Relaxed structures from a DFT study of NF3 adsorbed on amorphous Si3N4 with 4.3 NH2 and 4.3 NH per nm²

They can include metastable forms and reference structures, such as a clean host or a free molecule. Learned potentials proposed many of the starting structures, and made any amorphous part.

A slab (F3H28N47Si31), relaxed in r2SCAN+rVV10 with the first 39 atoms held:
109
Lattice="10.7284 0 0 0.5929 10.8538 0 0 0 26" pbc="T T F"
H 2.188 4.547 5
H 5.754 2.33 5.18
H 10.494 4.261 5.169
H 3.997 7.335 5.398
H 6.981 8.052 5.417
H 3.483 2.948 5.589
H 6.258 10.457 5.727
H 5.228 4.859 5.786
Si 1.007 4.577 5.898
H 1.956 8.568 6.009
H 10.335 1.802 6.179
N 3.734 6.919 6.282
Si 5.192 1.868 6.478
N 3.711 2.662 6.536
N 8.811 6.255 6.483
H 2.967 10.382 6.474
N 5.474 0.144 6.553
H 8.732 0.884 6.606
H 11.187 8.916 6.608
N 0.959 6.191 6.706
Si 7.428 7.49 6.714
N 8.138 0.096 6.828
Si 4.791 5.75 6.882
Si 2.231 7.385 6.867
N 10.335 8.554 7.019
N 1.193 3.546 7.276
Si 10.277 6.88 7.401
N 3.258 10.443 7.433
Si 10.619 2.415 7.501
N 6.178 6.616 7.522
Si 6.697 0.455 7.707
N 6.376 2.136 7.84
Si 2.889 3.427 7.774
Si 9.291 9.658 7.783
Si 8.696 4.95 7.914
N 7.897 8.588 7.904
N 9.094 3.269 7.985
N 3.942 4.813 8.137
N 2.371 7.853 8.543
Si 2.263 0.795 8.616
N 0.541 1.138 8.56
Si 3.486 9.26 8.63
Si 7.495 3.03 8.837
N 9.801 5.963 8.786
N 7.274 4.741 8.892
N 3.075 2.263 8.999
N 4.981 8.626 9
Si 6.64 8.918 9.041
Si 6.425 6.201 9.216
N 7.103 10.531 9.343
N 9.647 10.524 9.312
Si 3.92 5.096 9.823
N 3.429 10.56 9.807
Si 10.527 0.269 9.896
Si 1.965 7.068 10.103
N 7.037 7.59 10.103
N 5.013 6.283 10.246
N 2.296 5.345 10.276
Si 10.036 5.743 10.447
N 7.787 2.458 10.457
Si 8.427 10.341 10.507
Si 3.654 2.449 10.623
N 4.638 3.79 10.592
Si 4.703 7.944 10.617
N 0.967 9.684 10.61
N 10.525 4.11 10.816
N 11.111 7.052 10.761
N 3.035 7.995 11.139
N 4.741 1.268 11.24
N 10.483 1.357 11.268
Si 9.433 2.774 11.27
Si 4.38 10.705 11.263
Si 1.458 4.26 11.393
Si 10.641 8.577 11.42
N 8.966 8.867 11.364
Si 6.449 1.773 11.542
H 5.092 4.023 11.468
N 8.725 6.023 11.511
Si 7.927 7.515 11.544
N 2.227 2.701 11.59
N 5.263 9.276 11.59
Si 2.147 9.367 11.837
N 7.387 0.39 11.897
Si 1.27 1.398 12.227
H 8.592 5.327 12.237
N 2.945 10.833 12.316
H 5.769 9.116 12.454
H 7.85 10.67 12.718
N 6.195 2.843 12.85
N 9.004 3.207 12.901
N 0.862 8.811 12.875
N 1.54 4.967 12.967
H 1.098 5.868 13.085
N 7.081 7.677 13.052
H 6.886 3.494 13.183
F 4.542 5.714 13.239
H 6.49 6.911 13.346
H 8.545 2.461 13.413
H 5.34 2.811 13.379
H 9.849 3.432 13.418
H 0.978 8.133 13.614
H 1.304 4.346 13.73
N 0.78 1.816 13.836
H 7.682 7.933 13.824
H 10.715 1.275 14.16
F 3.414 7.087 14.431
H 1.529 1.685 14.506
N 3.969 5.83 14.489
F 5.107 6.075 15.276

A slab (F3H28N47Si31), relaxed in r2SCAN+rVV10 with the first 39 atoms held:
109
Lattice="10.7284 0 0 0.5929 10.8538 0 0 0 26" pbc="T T F"
H 2.188 4.547 5
H 5.754 2.33 5.18
H 10.494 4.261 5.169
H 3.997 7.335 5.398
H 6.981 8.052 5.417
H 3.483 2.948 5.589
H 6.258 10.457 5.727
H 5.228 4.859 5.786
Si 1.007 4.577 5.898
H 1.956 8.568 6.009
H 10.335 1.802 6.179
N 3.734 6.919 6.282
Si 5.192 1.868 6.478
N 3.711 2.662 6.536
N 8.811 6.255 6.483
H 2.967 10.382 6.474
N 5.474 0.144 6.553
H 8.732 0.884 6.606
H 11.187 8.916 6.608
N 0.959 6.191 6.706
Si 7.428 7.49 6.714
N 8.138 0.096 6.828
Si 4.791 5.75 6.882
Si 2.231 7.385 6.867
N 10.335 8.554 7.019
N 1.193 3.546 7.276
Si 10.277 6.88 7.401
N 3.258 10.443 7.433
Si 10.619 2.415 7.501
N 6.178 6.616 7.522
Si 6.697 0.455 7.707
N 6.376 2.136 7.84
Si 2.889 3.427 7.774
Si 9.291 9.658 7.783
Si 8.696 4.95 7.914
N 7.897 8.588 7.904
N 9.094 3.269 7.985
N 3.942 4.813 8.137
N 2.371 7.853 8.543
Si 2.261 0.795 8.616
N 0.539 1.138 8.562
Si 3.486 9.26 8.628
Si 7.496 3.029 8.839
N 9.802 5.96 8.788
N 7.274 4.741 8.892
N 3.077 2.261 8.996
N 4.979 8.623 8.994
Si 6.638 8.918 9.039
Si 6.424 6.2 9.216
N 7.101 10.531 9.344
N 9.645 10.52 9.315
Si 3.916 5.099 9.822
N 3.427 10.558 9.807
Si 10.524 0.269 9.898
Si 1.962 7.07 10.1
N 7.036 7.591 10.1
N 5.013 6.283 10.248
N 2.291 5.348 10.266
N 7.787 2.461 10.459
Si 10.039 5.743 10.452
Si 8.424 10.339 10.51
Si 3.652 2.448 10.62
N 4.631 3.794 10.597
Si 4.699 7.943 10.611
N 0.965 9.684 10.611
N 10.53 4.114 10.835
N 11.108 7.057 10.76
N 3.033 7.995 11.14
N 4.741 1.27 11.235
N 10.479 1.356 11.271
Si 9.433 2.775 11.277
Si 4.38 10.706 11.26
Si 1.47 4.263 11.398
Si 10.638 8.578 11.423
N 8.961 8.865 11.374
Si 6.447 1.775 11.543
H 5.076 4.035 11.475
N 8.727 6.025 11.516
Si 7.921 7.511 11.542
N 2.224 2.694 11.58
N 5.258 9.275 11.582
Si 2.146 9.368 11.837
N 7.381 0.389 11.897
Si 1.269 1.399 12.226
H 8.584 5.324 12.234
N 2.946 10.832 12.316
H 5.808 9.124 12.42
H 7.87 10.683 12.73
N 6.194 2.837 12.857
N 9 3.203 12.909
N 0.861 8.816 12.876
N 1.62 4.978 12.956
N 7.04 7.66 13.036
H 1.305 5.931 13.07
H 6.889 3.486 13.189
H 6.381 6.925 13.261
H 8.545 2.453 13.418
H 5.325 2.838 13.365
H 9.845 3.43 13.425
H 0.967 8.151 13.628
H 1.369 4.405 13.75
N 0.787 1.827 13.834
H 7.631 7.818 13.843
H 10.736 1.277 14.176
N 4.698 0.031 14.397
H 1.546 1.724 14.498
F 4.109 1.176 14.914
F 4.593 9.895 15.042
F 5.908 0.012 15.085

A slab (F3H28N47Si31), relaxed in r2SCAN+rVV10 with the first 39 atoms held:
109
Lattice="10.7284 0 0 0.5929 10.8538 0 0 0 26" pbc="T T F"
H 2.188 4.547 5
H 5.754 2.33 5.18
H 10.494 4.261 5.169
H 3.997 7.335 5.398
H 6.981 8.052 5.417
H 3.483 2.948 5.589
H 6.258 10.457 5.727
H 5.228 4.859 5.786
Si 1.007 4.577 5.898
H 1.956 8.568 6.009
H 10.335 1.802 6.179
N 3.734 6.919 6.282
Si 5.192 1.868 6.478
N 3.711 2.662 6.536
N 8.811 6.255 6.483
H 2.967 10.382 6.474
N 5.474 0.144 6.553
H 8.732 0.884 6.606
H 11.187 8.916 6.608
N 0.959 6.191 6.706
Si 7.428 7.49 6.714
N 8.138 0.096 6.828
Si 4.791 5.75 6.882
Si 2.231 7.385 6.867
N 10.335 8.554 7.019
N 1.193 3.546 7.276
Si 10.277 6.88 7.401
N 3.258 10.443 7.433
Si 10.619 2.415 7.501
N 6.178 6.616 7.522
Si 6.697 0.455 7.707
N 6.376 2.136 7.84
Si 2.889 3.427 7.774
Si 9.291 9.658 7.783
Si 8.696 4.95 7.914
N 7.897 8.588 7.904
N 9.094 3.269 7.985
N 3.942 4.813 8.137
N 2.371 7.853 8.543
Si 2.264 0.795 8.616
N 0.542 1.138 8.56
Si 3.487 9.26 8.629
Si 7.495 3.029 8.837
N 9.8 5.965 8.786
N 7.275 4.741 8.893
N 3.076 2.263 8.999
N 4.981 8.626 8.997
Si 6.639 8.919 9.04
Si 6.424 6.2 9.216
N 7.104 10.532 9.343
N 9.647 10.526 9.311
Si 3.919 5.095 9.824
N 3.43 10.559 9.807
Si 10.528 0.268 9.895
Si 1.967 7.066 10.104
N 7.032 7.592 10.104
N 5.012 6.282 10.244
N 2.295 5.343 10.28
Si 10.037 5.742 10.445
N 7.786 2.457 10.457
Si 8.428 10.343 10.507
Si 3.653 2.448 10.624
N 4.635 3.79 10.597
Si 4.708 7.943 10.614
N 0.969 9.683 10.607
N 10.522 4.107 10.806
N 11.112 7.05 10.762
N 3.039 7.994 11.141
N 4.741 1.268 11.242
N 10.481 1.355 11.267
Si 9.433 2.772 11.267
Si 4.38 10.704 11.263
Si 1.452 4.254 11.391
Si 10.643 8.576 11.417
N 8.969 8.867 11.359
Si 6.449 1.774 11.542
H 5.087 4.024 11.474
N 8.729 6.026 11.512
Si 7.929 7.516 11.542
N 2.224 2.696 11.587
N 5.262 9.276 11.589
Si 2.148 9.367 11.835
N 7.386 0.389 11.898
Si 1.269 1.394 12.227
H 8.58 5.323 12.229
N 2.946 10.831 12.315
H 5.787 9.124 12.445
H 7.846 10.667 12.717
N 6.195 2.858 12.84
N 9.009 3.206 12.9
N 0.863 8.81 12.873
N 1.51 4.939 12.973
N 7.084 7.685 13.047
H 1.028 5.816 13.113
H 6.908 3.48 13.187
H 6.442 6.954 13.323
H 8.568 2.452 13.416
H 5.363 2.8 13.403
H 9.854 3.447 13.409
F 4.385 5.997 13.439
H 0.986 8.119 13.599
H 1.311 4.293 13.727
N 0.779 1.804 13.839
H 7.689 7.896 13.83
H 10.706 1.271 14.154
N 3.472 6.746 14.157
H 1.524 1.654 14.509
F 4.269 7.806 14.586
F 3.364 6.005 15.322

A slab (F3H28N47Si31), relaxed in r2SCAN+rVV10 with the first 39 atoms held:
109
Lattice="10.7284 0 0 0.5929 10.8538 0 0 0 26" pbc="T T F"
H 2.188 4.547 5
H 5.754 2.33 5.18
H 10.494 4.261 5.169
H 3.997 7.335 5.398
H 6.981 8.052 5.417
H 3.483 2.948 5.589
H 6.258 10.457 5.727
H 5.228 4.859 5.786
Si 1.007 4.577 5.898
H 1.956 8.568 6.009
H 10.335 1.802 6.179
N 3.734 6.919 6.282
Si 5.192 1.868 6.478
N 3.711 2.662 6.536
N 8.811 6.255 6.483
H 2.967 10.382 6.474
N 5.474 0.144 6.553
H 8.732 0.884 6.606
H 11.187 8.916 6.608
N 0.959 6.191 6.706
Si 7.428 7.49 6.714
N 8.138 0.096 6.828
Si 4.791 5.75 6.882
Si 2.231 7.385 6.867
N 10.335 8.554 7.019
N 1.193 3.546 7.276
Si 10.277 6.88 7.401
N 3.258 10.443 7.433
Si 10.619 2.415 7.501
N 6.178 6.616 7.522
Si 6.697 0.455 7.707
N 6.376 2.136 7.84
Si 2.889 3.427 7.774
Si 9.291 9.658 7.783
Si 8.696 4.95 7.914
N 7.897 8.588 7.904
N 9.094 3.269 7.985
N 3.942 4.813 8.137
N 2.371 7.853 8.543
Si 2.263 0.795 8.616
N 0.541 1.138 8.56
Si 3.486 9.26 8.629
Si 7.495 3.029 8.838
N 9.8 5.963 8.786
N 7.274 4.741 8.892
N 3.075 2.263 8.999
N 4.98 8.625 8.999
Si 6.639 8.918 9.04
Si 6.425 6.201 9.217
N 7.103 10.531 9.343
N 9.646 10.525 9.312
Si 3.919 5.097 9.822
N 3.428 10.559 9.807
Si 10.527 0.269 9.896
Si 1.965 7.069 10.103
N 7.035 7.591 10.103
N 5.013 6.283 10.247
N 2.296 5.346 10.276
Si 10.036 5.742 10.446
N 7.786 2.458 10.457
Si 8.427 10.341 10.506
Si 3.654 2.449 10.622
N 4.637 3.791 10.593
Si 4.704 7.944 10.616
N 0.967 9.683 10.607
N 10.524 4.109 10.814
N 11.111 7.052 10.76
N 3.035 7.995 11.14
N 4.74 1.269 11.24
N 10.482 1.357 11.268
Si 9.431 2.774 11.27
Si 4.378 10.706 11.263
Si 1.456 4.26 11.391
Si 10.641 8.577 11.418
N 8.966 8.867 11.363
Si 6.448 1.773 11.543
H 5.092 4.025 11.468
N 8.725 6.024 11.511
Si 7.927 7.515 11.543
N 2.226 2.701 11.587
N 5.26 9.277 11.591
Si 2.146 9.369 11.836
N 7.385 0.389 11.896
Si 1.269 1.4 12.226
H 8.589 5.326 12.235
N 2.943 10.835 12.315
H 5.785 9.123 12.445
H 7.855 10.673 12.72
N 6.196 2.839 12.853
N 9.001 3.209 12.9
N 0.861 8.813 12.873
N 1.538 4.971 12.962
N 7.078 7.68 13.049
H 1.119 5.884 13.069
H 6.881 3.501 13.178
F 4.513 5.739 13.239
H 6.469 6.925 13.333
H 8.536 2.466 13.411
H 5.333 2.825 13.371
H 9.847 3.428 13.418
H 0.974 8.14 13.617
H 1.276 4.361 13.726
N 0.782 1.83 13.834
H 7.681 7.915 13.826
H 10.73 1.279 14.171
H 1.54 1.723 14.499
N 3.937 5.766 14.49
F 3.955 4.429 14.84
F 5.001 6.255 15.26

A slab (F3H28N47Si31), relaxed in r2SCAN+rVV10 with the first 39 atoms held:
109
Lattice="10.7284 0 0 0.5929 10.8538 0 0 0 26" pbc="T T F"
H 2.188 4.547 5
H 5.754 2.33 5.18
H 10.494 4.261 5.169
H 3.997 7.335 5.398
H 6.981 8.052 5.417
H 3.483 2.948 5.589
H 6.258 10.457 5.727
H 5.228 4.859 5.786
Si 1.007 4.577 5.898
H 1.956 8.568 6.009
H 10.335 1.802 6.179
N 3.734 6.919 6.282
Si 5.192 1.868 6.478
N 3.711 2.662 6.536
N 8.811 6.255 6.483
H 2.967 10.382 6.474
N 5.474 0.144 6.553
H 8.732 0.884 6.606
H 11.187 8.916 6.608
N 0.959 6.191 6.706
Si 7.428 7.49 6.714
N 8.138 0.096 6.828
Si 4.791 5.75 6.882
Si 2.231 7.385 6.867
N 10.335 8.554 7.019
N 1.193 3.546 7.276
Si 10.277 6.88 7.401
N 3.258 10.443 7.433
Si 10.619 2.415 7.501
N 6.178 6.616 7.522
Si 6.697 0.455 7.707
N 6.376 2.136 7.84
Si 2.889 3.427 7.774
Si 9.291 9.658 7.783
Si 8.696 4.95 7.914
N 7.897 8.588 7.904
N 9.094 3.269 7.985
N 3.942 4.813 8.137
N 2.371 7.853 8.543
Si 2.241 0.784 8.614
N 0.541 1.138 8.566
Si 3.551 9.194 8.578
Si 7.492 3.044 8.845
N 9.785 5.997 8.792
N 7.277 4.756 8.889
N 3.081 2.232 9.005
N 5.013 8.662 9.058
Si 6.642 8.925 9.066
Si 6.397 6.21 9.212
N 7.099 10.552 9.328
N 9.634 10.612 9.288
Si 3.898 5.11 9.798
Si 10.461 0.376 9.924
N 3.353 10.477 9.857
N 4.946 6.313 10.075
Si 2.006 7.085 10.12
N 6.93 7.612 10.211
N 2.298 5.376 10.303
N 7.818 2.516 10.473
Si 10.032 5.815 10.452
Si 8.41 10.401 10.479
Si 3.645 2.515 10.635
N 4.647 3.834 10.583
N 0.876 9.773 10.714
N 10.517 4.192 10.809
N 0.415 7.114 10.753
Si 4.843 7.864 10.855
N 3.043 8.07 11.099
N 4.799 1.38 11.228
N 8.965 8.906 11.201
Si 2.46 9.668 11.179
N 10.501 1.459 11.268
Si 9.45 2.86 11.295
Si 4.53 10.822 11.34
Si 1.425 4.32 11.424
Si 10.6 8.59 11.405
H 5.034 4.106 11.481
N 8.742 6.111 11.539
Si 6.516 1.859 11.582
N 2.224 2.786 11.592
Si 7.935 7.601 11.597
N 5.336 9.398 11.622
N 7.405 0.432 11.886
N 2.389 0.076 12.244
Si 1.295 1.469 12.27
H 8.62 5.427 12.277
F 5.075 7.078 12.401
H 5.781 9.27 12.528
H 7.86 10.704 12.702
N 6.275 2.88 12.909
N 9.092 3.302 12.931
N 1.269 4.915 13.035
H 4.522 5.865 13.043
F 10.913 8.542 12.983
H 0.85 5.832 13.139
H 6.979 3.538 13.203
N 7.368 7.979 13.18
H 5.373 3.035 13.327
H 9.874 3.808 13.339
F 4.255 5.061 13.5
H 8.815 2.556 13.557
H 2.14 4.912 13.557
H 6.709 7.385 13.657
H 8.134 8.232 13.793
N 0.867 1.619 13.912
H 0.582 2.517 14.272
H 1.522 1.181 14.544
N 2.727 7.71 14.61
N 3.493 8.485 14.696
